Relaxed point defects in YRh4Ge6 (I-42m)

Each is one defect in a periodic cell, named by the atoms that it adds and removes. Nearby atoms may have rearranged, and its site needn't be the most stable one. Unless it was free, the lattice is the bulk crystal's, which may come from another functional.

One interstitial B atom (BGe36Rh24Y6), relaxed in LDA with the lattice free:
67
Lattice="6.5147 6.5146 0.0424 6.4625 -6.4624 -0.0302 3.245 3.1822 -13.2242" pbc="T T T"
Y 9.731 3.252 -13.215
Ge 9.766 6.458 -13.172
Ge 13.048 3.247 -13.108
Rh 7.706 -1.187 -12.547
Rh 5.299 1.158 -12.503
Rh 11.815 1.204 -12.397
Rh 7.664 5.291 -12.424
Ge 11.77 -1.119 -11.631
Ge 7.6 1.062 -11.515
Ge 11.942 5.396 -11.467
Ge 7.664 7.604 -11.483
Ge 8.623 -2.122 -10.598
Ge 4.368 2.103 -10.575
Ge 10.817 2.159 -10.537
Ge 8.655 4.322 -10.543
Rh 8.54 2.028 -9.583
Rh 15.068 2.1 -9.583
Rh 4.436 4.391 -9.609
Rh 10.948 4.438 -9.558
Y 6.503 6.459 -8.919
Y 6.493 -0.018 -8.806
Ge 9.745 -0.014 -8.823
Ge 6.499 3.233 -8.839
Ge 12.994 3.236 -8.815
Ge 9.749 6.481 -8.805
Rh 8.53 -2.066 -8.093
Rh 4.441 2.02 -8.085
Rh 10.923 2.058 -8.056
Rh 8.579 4.401 -8.069
Ge 2.168 2.123 -7.08
Ge 8.633 2.114 -7.1
Ge 4.334 4.273 -7.077
Ge 10.869 4.341 -7.07
Ge 5.383 1.052 -6.152
Ge 11.917 1.074 -6.168
Ge 7.574 5.378 -6.187
Ge 7.572 -1.17 -6.12
Rh 5.296 -1.237 -5.162
Rh 7.675 1.153 -5.187
Rh 5.303 5.23 -5.178
Rh 7.71 7.641 -5.162
Ge 3.25 -0.031 -4.474
Ge 9.721 -0.043 -4.468
Ge 6.499 3.209 -4.459
Y 9.739 3.215 -4.451
Ge 6.443 -3.322 -4.264
Y 3.217 3.174 -4.233
Rh 11.736 1.105 -3.685
Rh 5.332 1.171 -3.662
Rh 7.706 5.243 -3.704
Rh 7.68 -1.138 -3.595
Ge 1.08 1.009 -2.753
Ge 5.309 -1.085 -2.695
Ge 7.627 1.174 -2.681
Ge 5.451 5.324 -2.694
B 7.37 -3.124 -2.392
Ge 10.839 2.169 -1.753
Ge 4.469 2.146 -1.69
Ge 8.65 4.369 -1.734
Ge 8.768 -1.766 -1.612
Rh 2.115 2.093 -0.959
Rh 4.374 -1.995 -0.763
Rh 4.536 4.453 -0.751
Rh 8.565 2.105 -0.723
Ge 6.545 -3.085 -0.26
Y 6.48 -6.431 -0.066
Ge 3.232 0.071 -0.024
